Relaxed surfaces of MgSiRu2 (Fm-3m)

Miller indices refer to the conventional cell with roughly a = 6.0 Å. A slab's termination, or an adsorbate's site, needn't be the most stable one. Unless it was free, the lattice is the bulk crystal's, which may come from another functional.

A (110) slab (4 Mg, 8 Ru and 4 Si atoms), relaxed in r2SCAN:
16
Lattice="4.2071 0 0 0 5.9497 0 0 0 20.7306" pbc="T T F"
Mg 0 0 6.74
Ru 2.104 1.562 7.298
Ru 2.104 4.388 7.298
Si 0 2.975 7.371
Si 2.104 0 9.341
Ru 0 1.437 9.26
Ru 0 4.513 9.26
Mg 2.104 2.975 9.398
Mg 0 0 11.333
Si 0 2.975 11.39
Ru 2.104 1.538 11.47
Ru 2.104 4.412 11.47
Si 2.104 0 13.359
Ru 0 1.413 13.433
Ru 0 4.537 13.433
Mg 2.104 2.975 13.991

A (110) slab with CO added as an adsorbate (1 C, 8 Mg, 1 O, 16 Ru and 8 Si atoms), relaxed in r2SCAN with the first 16 atoms held:
34
Lattice="4.2071 5.9497 0 -4.2071 5.9497 0 0 0 20.7306" pbc="T T F"
Mg 0 0 5.49
Mg 0 5.95 5.49
Ru -2.104 4.388 6.048
Ru 2.104 4.388 6.048
Ru -2.104 7.512 6.048
Ru 2.104 7.512 6.048
Si 0 2.975 6.121
Si 0 8.925 6.121
Ru 0 1.437 8.01
Ru 0 4.513 8.01
Ru 0 7.387 8.01
Ru 0 10.462 8.01
Mg -2.104 2.975 8.148
Mg 2.104 2.975 8.148
Si -2.104 5.95 8.091
Si 2.104 5.95 8.091
Si 0.002 2.975 10.11
Mg 0.012 5.939 10.069
Mg -4.195 5.96 10.069
Ru -2.101 4.409 10.22
Ru 2.118 4.402 10.238
Ru -2.089 7.497 10.239
Ru 2.106 7.49 10.22
Si 0.014 8.925 10.179
Si -2.134 5.929 12.129
Si 2.072 5.971 12.129
Ru -0.008 1.495 12.215
Ru -0.008 4.454 12.215
Ru -0.055 7.281 12.183
Ru -0.055 10.569 12.183
Mg 1.969 8.925 12.752
Mg -1.849 8.925 13.237
C 0.13 2.974 13.508
O 0.748 2.976 14.591

A (110) slab with CO added as an adsorbate (1 C, 8 Mg, 1 O, 16 Ru and 8 Si atoms), relaxed in r2SCAN with the first 16 atoms held:
34
Lattice="4.2071 5.9497 0 -4.2071 5.9497 0 0 0 20.7306" pbc="T T F"
Mg 0 0 5.49
Mg 0 5.95 5.49
Ru -2.104 4.388 6.048
Ru 2.104 4.388 6.048
Ru -2.104 7.512 6.048
Ru 2.104 7.512 6.048
Si 0 2.975 6.121
Si 0 8.925 6.121
Ru 0 1.437 8.01
Ru 0 4.513 8.01
Ru 0 7.387 8.01
Ru 0 10.462 8.01
Mg -2.104 2.975 8.148
Mg 2.104 2.975 8.148
Si -2.104 5.95 8.091
Si 2.104 5.95 8.091
Mg -0.001 0.023 10.082
Si -0.001 2.975 10.133
Mg -0.001 5.927 10.082
Ru -2.115 4.411 10.217
Ru 2.113 4.411 10.217
Ru -2.094 7.489 10.217
Ru 2.092 7.489 10.217
Si -0.001 8.925 10.185
Si -2.105 5.949 12.109
Si 2.102 5.95 12.109
Ru -0.002 7.261 12.2
Ru -0.002 10.588 12.2
Ru -0.002 1.482 12.26
Ru -0.002 4.468 12.26
Mg -1.972 8.925 12.718
Mg 1.969 8.925 12.722
C 0 2.975 13.614
O 0.003 2.975 14.818

A (110) slab with CO added as an adsorbate (1 C, 8 Mg, 1 O, 16 Ru and 8 Si atoms), relaxed in r2SCAN with the first 16 atoms held:
34
Lattice="4.2071 5.9497 0 -4.2071 5.9497 0 0 0 20.7306" pbc="T T F"
Mg 0 0 5.49
Mg 0 5.95 5.49
Ru -2.104 4.388 6.048
Ru 2.104 4.388 6.048
Ru -2.104 7.512 6.048
Ru 2.104 7.512 6.048
Si 0 2.975 6.121
Si 0 8.925 6.121
Ru 0 1.437 8.01
Ru 0 4.513 8.01
Ru 0 7.387 8.01
Ru 0 10.462 8.01
Mg -2.104 2.975 8.148
Mg 2.104 2.975 8.148
Si -2.104 5.95 8.091
Si 2.104 5.95 8.091
Si 0 8.929 10.042
Mg 0 0.008 10.105
Si 0 2.992 10.145
Mg 0 5.957 10.079
Ru -2.105 4.413 10.223
Ru 2.105 4.413 10.223
Ru -2.117 7.497 10.248
Ru 2.116 7.497 10.248
Si -2.082 5.933 12.123
Si 2.082 5.932 12.121
Ru 0 7.525 12.111
Ru 0.001 10.261 12.11
Ru 0 4.628 12.19
Ru 0 1.264 12.408
Mg -1.961 2.964 12.819
Mg 1.961 2.964 12.817
C -0.002 1.123 14.257
O -0.004 1.001 15.409

A (110) slab (8 Mg, 16 Ru and 8 Si atoms), relaxed in r2SCAN with the first 16 atoms held:
32
Lattice="4.2071 5.9497 0 -4.2071 5.9497 0 0 0 20.7306" pbc="T T F"
Mg 0 0 5.49
Mg 0 5.95 5.49
Ru -2.104 4.388 6.048
Ru 2.104 4.388 6.048
Ru -2.104 7.512 6.048
Ru 2.104 7.512 6.048
Si 0 2.975 6.121
Si 0 8.925 6.121
Ru 0 1.437 8.01
Ru 0 4.513 8.01
Ru 0 7.387 8.01
Ru 0 10.462 8.01
Mg -2.104 2.975 8.148
Mg 2.104 2.975 8.148
Si -2.104 5.95 8.091
Si 2.104 5.95 8.091
Si -0.002 2.975 10.134
Mg 4.205 5.95 10.084
Mg -0.002 5.95 10.084
Si -0.001 8.925 10.145
Ru -2.105 4.413 10.219
Ru 2.102 4.413 10.219
Ru -2.105 7.486 10.219
Ru 2.102 7.486 10.219
Si -2.1 5.949 12.112
Si 2.106 5.95 12.112
Ru 0.004 1.425 12.177
Ru 0.005 4.524 12.176
Ru 0.003 7.361 12.182
Ru 0.003 10.489 12.182
Mg -2.091 8.925 12.746
Mg 2.101 8.925 12.746

A (110) slab (8 Mg, 16 Ru and 8 Si atoms), relaxed in HSE06+D4 with the first 16 atoms held:
32
Lattice="4.2071 5.9497 0 -4.2071 5.9497 0 0 0 20.7306" pbc="T T F"
Mg 0 0 5.49
Mg 0 5.95 5.49
Ru -2.104 4.388 6.048
Ru 2.104 4.388 6.048
Ru -2.104 7.512 6.048
Ru 2.104 7.512 6.048
Si 0 2.975 6.121
Si 0 8.925 6.121
Ru 0 1.437 8.01
Ru 0 4.513 8.01
Ru 0 7.387 8.01
Ru 0 10.462 8.01
Mg -2.104 2.975 8.148
Mg 2.104 2.975 8.148
Si -2.104 5.95 8.091
Si 2.104 5.95 8.091
Mg 0 0 10.056
Si 0 2.975 10.105
Mg 0 5.95 10.056
Si 0 8.925 10.105
Ru -2.104 4.414 10.175
Ru 2.104 4.414 10.175
Ru -2.104 7.485 10.175
Ru 2.104 7.485 10.175
Si -2.104 5.95 12.004
Si 2.104 5.95 12.004
Ru 0 1.4 12.135
Ru 0 4.55 12.135
Ru 0 7.349 12.135
Ru 0 10.5 12.135
Mg -2.104 2.975 12.602
Mg 2.104 2.975 12.602

A (110) slab with CO added as an adsorbate (1 C, 8 Mg, 1 O, 16 Ru and 8 Si atoms), relaxed in HSE06+D4 with the first 16 atoms held:
34
Lattice="4.2071 5.9497 0 -4.2071 5.9497 0 0 0 20.7306" pbc="T T F"
Mg 0 0 5.49
Mg 0 5.95 5.49
Ru -2.104 4.388 6.048
Ru 2.104 4.388 6.048
Ru -2.104 7.512 6.048
Ru 2.104 7.512 6.048
Si 0 2.975 6.121
Si 0 8.925 6.121
Ru 0 1.437 8.01
Ru 0 4.513 8.01
Ru 0 7.387 8.01
Ru 0 10.462 8.01
Mg -2.104 2.975 8.148
Mg 2.104 2.975 8.148
Si -2.104 5.95 8.091
Si 2.104 5.95 8.091
Mg 0.004 0.01 10.052
Si 0.004 2.975 10.067
Mg 0.004 5.94 10.052
Si 0.003 8.925 10.125
Ru -2.103 4.417 10.183
Ru 2.111 4.418 10.182
Ru -2.096 7.482 10.182
Ru 2.104 7.482 10.183
Si 2.108 5.949 12
Si -2.099 5.951 12
Ru 0.007 1.479 12.224
Ru 0.007 4.471 12.224
Ru 0.005 7.246 12.176
Ru 0.005 10.603 12.176
Mg -1.976 8.925 12.536
Mg 1.985 8.925 12.541
C 0.005 2.975 13.528
O 0.005 2.975 14.723
